Relaxed structures from a DFT study of these cases:
- (cyclopentadienyl)trimethoxohafnium adsorbed on AlN(0001), with NH2 on three in four of the top Al atoms and NH3 on the rest
- the reaction N-H* + HfCp(OMe)3 → N-Hf(C5H5)(OMe)2* + MeOH (HfCp(OMe)3 = (cyclopentadienyl)trimethoxohafnium) on AlN(0001), with NH2 on three in four of the top Al atoms and NH3 on the rest
- the reaction N-H* + HfCp(OMe)3 → N-Hf(OMe)3* + CpH (HfCp(OMe)3 = (cyclopentadienyl)trimethoxohafnium) on AlN(0001), with NH2 on three in four of the top Al atoms and NH3 on the rest

They can include metastable forms and reference structures, such as a clean host or a free molecule. Learned potentials proposed many of the starting structures, and made any amorphous part.

A slab (Al48C7H46HfN60O2), relaxed in r2SCAN+rVV10 with the first 57 atoms held:
164
Lattice="10.7517 0 0 -5.3759 9.3113 0 0 0 32.5" pbc="T T F"
H 1.787 0.009 6
H -0.886 1.552 6
H 1.786 3.095 6
H 7.163 3.113 6
H 4.49 4.656 6
H 1.787 6.216 6
H 7.163 6.199 6
H -0.885 7.759 6
H 1.787 9.303 6
N 7.169 0.002 7.022
N 4.48 1.552 7.023
N 9.854 1.552 7.022
N 1.793 3.106 7.022
N 7.169 3.103 7.022
N -0.896 4.656 7.023
N 4.478 4.656 7.022
N -3.583 6.209 7.023
N 1.793 6.206 7.022
N -0.897 7.76 7.023
N 4.48 7.759 7.023
N -3.583 9.31 7.023
Al 3.621 0.063 7.587
Al 0.896 1.552 7.617
Al 6.199 1.552 7.587
Al 3.62 3.04 7.587
Al -1.755 3.167 7.587
Al 0.823 4.656 7.587
Al 6.272 4.656 7.617
Al -1.755 6.144 7.587
Al 3.62 6.271 7.587
Al 0.896 7.76 7.617
Al 6.199 7.759 7.587
Al 3.621 9.248 7.587
N 3.584 0 9.482
N 8.96 0 9.482
N 0.896 1.552 9.482
N 6.272 1.552 9.482
N -1.792 3.104 9.482
N 3.584 3.104 9.482
N 0.896 4.656 9.482
N 6.272 4.656 9.482
N -1.792 6.208 9.482
N 3.584 6.208 9.482
N -4.48 7.759 9.482
N 0.896 7.759 9.482
Al 1.792 0 10.07
Al 7.168 0 10.07
Al -0.896 1.552 10.07
Al 4.48 1.552 10.07
Al 1.792 3.104 10.07
Al 7.168 3.104 10.07
Al -0.896 4.656 10.07
Al 4.48 4.656 10.07
Al -3.584 6.208 10.07
Al 1.792 6.208 10.07
Al -0.896 7.759 10.07
Al 4.48 7.759 10.07
N -0.891 1.553 11.948
N 4.48 1.555 11.946
N 1.787 6.212 11.948
N -0.893 7.758 11.947
N 1.79 0.003 11.95
N 1.791 3.102 11.951
N 7.164 3.105 11.954
N -0.898 4.655 11.96
N 4.484 4.656 11.951
N 7.169 6.202 11.953
N 4.482 7.758 11.958
N 1.79 9.309 11.951
Al 3.59 0.004 12.549
Al 8.959 0.005 12.556
Al 0.896 1.554 12.574
Al 6.267 1.551 12.571
Al 3.586 3.105 12.57
Al 8.956 3.098 12.566
Al 0.9 4.657 12.563
Al 6.27 4.654 12.586
Al -1.792 6.213 12.569
Al 3.577 6.201 12.564
Al -4.471 7.755 12.561
Al 0.894 7.76 12.577
N 3.591 0.005 14.419
N 8.969 0.001 14.437
N 6.261 1.542 14.45
N 3.582 3.104 14.446
N 8.958 3.093 14.45
N 0.896 4.657 14.443
N 3.567 6.207 14.444
N -4.467 7.757 14.447
N 0.9 1.549 14.455
N 6.272 4.655 14.466
N -1.785 6.22 14.461
N 0.887 7.766 14.456
Al 1.817 0.009 15.024
Al -0.896 4.654 14.99
Al 4.481 7.751 14.965
Al -0.887 1.541 15.077
Al 4.462 1.549 15.062
Al 1.792 3.103 15.064
Al 7.158 3.097 15.068
Al 4.474 4.653 15.089
Al 1.771 6.21 15.088
Al 7.169 6.202 15.092
Al -0.896 7.79 15.061
Al 1.805 9.306 15.054
N -0.809 1.415 16.939
N 7.228 3.11 16.934
N 1.693 3.172 16.909
N -0.892 4.505 16.932
N 4.452 4.626 16.943
N 7.1 6.102 16.93
N 1.675 6.224 16.925
N 4.553 7.741 16.912
N -3.457 9.235 16.899
N 1.909 9.217 16.878
N 4.464 1.521 16.971
N -0.974 7.848 16.975
H -3.702 8.284 17.148
H 5.461 1.439 17.165
H 7.32 2.144 17.239
H 4.273 2.497 17.244
H -1.741 3.986 17.218
H -0.019 3.98 17.167
H 7.237 5.145 17.243
H -1.699 7.159 17.186
H 5.347 7.157 17.21
H 4.648 8.72 17.234
H 1.164 0.45 17.332
H -0.038 1.947 17.329
H 2.439 3.752 17.28
H 3.659 5.144 17.313
H 5.267 5.101 17.321
H 3.694 7.34 17.284
H -0.112 7.383 17.271
H 8.079 0.174 17.438
H 9.137 1.777 17.433
H 1.832 2.314 17.436
H 6.358 3.423 17.356
H -0.867 5.388 17.428
H 1.79 7.102 17.41
H 1.111 9.091 17.478
H 1.542 5.453 17.559
H -3.333 6.678 17.712
Hf 3.561 0.102 18.565
O 2.156 1.373 19.148
H 6.512 1.46 19.084
O -2.866 7.741 19.096
H 1.104 8.073 19.304
C 5.81 0.869 19.65
H 1.782 3.315 19.698
C 0.41 8.765 19.756
H 6.366 6.644 19.933
C 1.678 2.29 20.078
C -3.793 7.55 20.122
H -4.487 8.399 20.209
H 0.613 2.117 20.275
C 4.773 1.382 20.447
H 4.518 2.425 20.554
C -0.626 8.418 20.646
H -0.917 7.414 20.913
H 2.211 2.231 21.036
C 4.116 0.289 21.064
H -3.303 7.423 21.099
H 3.258 0.349 21.717

A slab (Al48C8H50HfN60O3), relaxed in r2SCAN+rVV10 with the first 57 atoms held:
170
Lattice="10.7517 0 0 -5.3759 9.3113 0 0 0 32.5" pbc="T T F"
H 1.787 0.009 6
H -0.886 1.552 6
H 1.786 3.095 6
H 7.163 3.113 6
H 4.49 4.656 6
H 1.787 6.216 6
H 7.163 6.199 6
H -0.885 7.759 6
H 1.787 9.303 6
N 7.169 0.002 7.022
N 4.48 1.552 7.023
N 9.854 1.552 7.022
N 1.793 3.106 7.022
N 7.169 3.103 7.022
N -0.896 4.656 7.023
N 4.478 4.656 7.022
N -3.583 6.209 7.023
N 1.793 6.206 7.022
N -0.897 7.76 7.023
N 4.48 7.759 7.023
N -3.583 9.31 7.023
Al 3.621 0.063 7.587
Al 0.896 1.552 7.617
Al 6.199 1.552 7.587
Al 3.62 3.041 7.587
Al -1.755 3.167 7.587
Al 0.823 4.656 7.587
Al 6.272 4.656 7.617
Al -1.755 6.144 7.587
Al 3.62 6.271 7.587
Al 0.896 7.76 7.617
Al 6.199 7.759 7.587
Al 3.621 9.248 7.587
N 3.584 0 9.482
N 8.96 0 9.482
N 0.896 1.552 9.482
N 6.272 1.552 9.482
N -1.792 3.104 9.482
N 3.584 3.104 9.482
N 0.896 4.656 9.482
N 6.272 4.656 9.482
N -1.792 6.207 9.482
N 3.584 6.207 9.482
N -4.48 7.759 9.482
N 0.896 7.759 9.482
Al 1.792 0 10.07
Al 7.168 0 10.07
Al -0.896 1.552 10.07
Al 4.48 1.552 10.07
Al 1.792 3.104 10.07
Al 7.168 3.104 10.07
Al -0.896 4.656 10.07
Al 4.48 4.656 10.07
Al -3.584 6.207 10.07
Al 1.792 6.207 10.07
Al -0.896 7.759 10.07
Al 4.48 7.759 10.07
N 1.79 0.003 11.948
N 1.784 3.099 11.95
N 4.484 4.657 11.945
N 1.786 6.21 11.948
N -0.892 1.552 11.955
N 4.481 1.556 11.953
N 7.172 3.103 11.952
N -0.898 4.657 11.96
N 7.17 6.201 11.954
N -0.893 7.764 11.951
N 4.48 7.759 11.952
N 1.791 9.307 11.952
Al 3.581 0.004 12.557
Al 8.96 0.002 12.564
Al 0.895 1.547 12.586
Al 6.277 1.552 12.564
Al -1.79 3.1 12.58
Al 3.577 3.111 12.553
Al 6.272 4.648 12.575
Al 0.897 4.655 12.566
Al -1.788 6.215 12.569
Al 3.578 6.204 12.554
Al -4.475 7.758 12.557
Al 0.895 7.759 12.58
N 3.579 0.019 14.439
N 6.274 1.549 14.447
N 3.57 3.117 14.426
N 6.27 4.637 14.449
N 0.896 4.655 14.448
N 3.571 6.204 14.43
N -4.475 7.754 14.434
N 3.587 9.303 14.447
N 0.9 1.536 14.47
N -1.78 3.101 14.472
N -1.78 6.229 14.459
N 0.888 7.761 14.457
Al 4.474 1.571 14.984
Al -0.893 4.674 15.018
Al 4.482 7.746 14.983
Al 9.865 1.531 15.099
Al 1.783 3.095 15.065
Al 7.172 3.097 15.086
Al 4.476 4.659 15.051
Al 1.779 6.211 15.07
Al 7.166 6.194 15.055
Al -0.909 7.795 15.078
Al -3.574 9.299 15.079
Al 1.794 9.306 15.065
N 7.071 0.023 16.899
N 9.901 1.351 16.935
N 4.462 1.778 16.894
N 1.656 3.082 16.912
N 7.272 3.121 16.933
N 4.483 4.562 16.908
N 7.048 6.098 16.88
N 1.821 6.251 16.928
N 4.456 7.608 16.924
N -0.902 4.58 16.964
N -0.916 8.023 16.953
H -3.909 8.095 17.028
N -3.578 9.061 16.962
H 4.54 2.825 17.064
H 7.083 5.107 17.118
H -0.05 8.578 17.084
H -1.734 4.019 17.192
H -0.043 4.06 17.226
H 5.264 7.038 17.23
H 3.58 7.125 17.198
H 1.002 0.276 17.331
H 7.079 0.925 17.348
H 5.275 5.037 17.329
H 9.073 0.988 17.388
H 5.218 1.316 17.395
H 3.608 1.532 17.407
H 1.601 2.174 17.36
H 7.956 2.53 17.384
H 2.4 3.54 17.424
H 3.675 4.976 17.359
H 1.657 5.38 17.418
H 1.22 6.927 17.377
H -0.688 7.149 17.417
H 4.516 8.525 17.366
H -2.999 6.469 17.515
H 2.07 8.659 17.548
H -0.39 1.996 17.561
H 6.495 3.25 17.567
H -1 5.404 17.571
Hf -2.214 8.624 18.854
O -1.802 6.584 18.989
O 2.837 1.236 19.146
H 6.717 1.199 19.395
H -2.574 4.702 19.364
H 0.536 7.928 19.38
H 0.048 0.322 19.548
H 1.62 2.815 19.655
H 3.368 3.16 19.652
O -3.922 8.108 19.682
C 2.61 2.398 19.883
C -2.263 5.615 19.896
C 0.08 8.742 19.93
C 5.959 0.754 20.029
C -4.939 8.88 20.254
H -3.127 5.98 20.46
H -1.471 5.332 20.601
H 4.975 8.239 20.555
H 2.667 2.201 20.956
C -0.847 8.568 21.011
H 0.788 0.108 21.142
C 5.356 1.381 21.123
H -1.267 7.626 21.338
H 5.51 2.407 21.428
C 4.476 0.468 21.723
H 3.852 0.658 22.585
